Relaxed crystal structures

Sr2FeO3F (P4/nmm), relaxed in r2SCAN+U:
{"group": "P4/nmm", "origin": 2, "cell": {"a": 3.865, "c": 13.154}, "sites": [["Fe", "2c", 0.25, 0.25, 0.2281], ["O", "2c", 0.25, 0.25, 0.0826], ["F", "2c", 0.25, 0.25, 0.4342], ["O", "4f", 0.75, 0.25, 0.2544], ["Sr", "2c", 0.75, 0.75, 0.1045], ["Sr", "2c", 0.75, 0.75, 0.3771]]}

Bi2FeO2F4 (Cmce), relaxed in r2SCAN+U:
{"group": "Cmce", "cell": {"a": 16.25, "b": 5.428, "c": 5.426}, "sites": [["Fe", "4a", 0, 0, 0], ["F", "8f", 0, 0.3197, 0.167], ["F", "8d", 0.1299, 0, 0], ["Bi", "8d", 0.3271, 0, 0], ["O", "8e", 0.25, 0.2493, 0.25]]}

Na4FeO2F3 (R-3m), relaxed in r2SCAN+U:
{"group": "R-3m", "cell": {"a": 3.106, "c": 40.483}, "sites": [["Fe", "3a", 0, 0, 0], ["O", "6c", 0, 0, 0.6929], ["Na", "6c", 0, 0, 0.3985], ["F", "6c", 0, 0, 0.099], ["Na", "6c", 0, 0, 0.7995], ["F", "3b", 0, 0, 0.5]]}

NaFe2O3 (P2), relaxed in r2SCAN+U:
{"group": "P2", "cell": {"a": 5.351, "b": 3.037, "c": 7.807, "beta": 90.55}, "sites": [["Na", "1a", 0, 0, 0], ["Na", "1c", 0.5, 0.4775, 0], ["Fe", "2e", 0.1653, 0.4952, 0.6652], ["Fe", "2e", 0.3448, 0.0013, 0.3267], ["O", "1b", 0, 0.0293, 0.5], ["O", "1d", 0.5, 0.4801, 0.5], ["O", "2e", 0.1869, 0.5006, 0.2064], ["O", "2e", 0.3437, 0.9691, 0.7997]]}

Sr7Fe2O10 (I4/mmm), relaxed in r2SCAN+U:
{"group": "I4/mmm", "cell": {"a": 3.806, "c": 40.67}, "sites": [["Sr", "2b", 0, 0, 0.5], ["Sr", "4e", 0, 0, 0.4083], ["Sr", "4e", 0, 0, 0.1574], ["Sr", "4e", 0, 0, 0.2812], ["Fe", "4e", 0, 0, 0.0509], ["O", "8g", 0, 0.5, 0.0418], ["O", "4e", 0, 0, 0.0978], ["O", "4e", 0, 0, 0.3439], ["O", "4e", 0, 0, 0.2193]]}

Na4FeO2F3 (P3m1), relaxed in r2SCAN+U:
{"group": "P3m1", "cell": {"a": 3.099, "c": 27.198}, "sites": [["Na", "1a", 0, 0, 0], ["O", "1b", "1/3", "2/3", 0.0589], ["Fe", "1c", "2/3", "1/3", 0.0981], ["O", "1a", 0, 0, 0.1371], ["Na", "1b", "1/3", "2/3", 0.1952], ["F", "1c", "2/3", "1/3", 0.2456], ["Na", "1a", 0, 0, 0.2962], ["F", "1b", "1/3", "2/3", 0.3464], ["Na", "1c", "2/3", "1/3", 0.397], ["F", "1a", 0, 0, 0.4473], ["Na", "1b", "1/3", "2/3", 0.4979], ["F", "1c", "2/3", "1/3", 0.5482], ["Na", "1a", 0, 0, 0.5988], ["F", "1b", "1/3", "2/3", 0.6491], ["Na", "1c", "2/3", "1/3", 0.6997], ["F", "1a", 0, 0, 0.7499], ["Na", "1b", "1/3", "2/3", 0.8006], ["O", "1c", "2/3", "1/3", 0.8585], ["Fe", "1a", 0, 0, 0.8975], ["O", "1b", "1/3", "2/3", 0.9374]]}

Na4FeO2F3 (P-3m1), relaxed in r2SCAN+U:
{"group": "P-3m1", "cell": {"a": 3.1, "c": 27.158}, "sites": [["Na", "1a", 0, 0, 0], ["O", "2d", "1/3", "2/3", 0.0581], ["Fe", "2d", "2/3", "1/3", 0.0972], ["O", "2c", 0, 0, 0.1364], ["Na", "2d", "1/3", "2/3", 0.1945], ["F", "2d", "2/3", "1/3", 0.2462], ["Na", "2d", "1/3", "2/3", 0.2979], ["F", "2c", 0, 0, 0.3485], ["Na", "2d", "2/3", "1/3", 0.399], ["F", "2d", "1/3", "2/3", 0.4495], ["Na", "1b", 0, 0, 0.5]]}
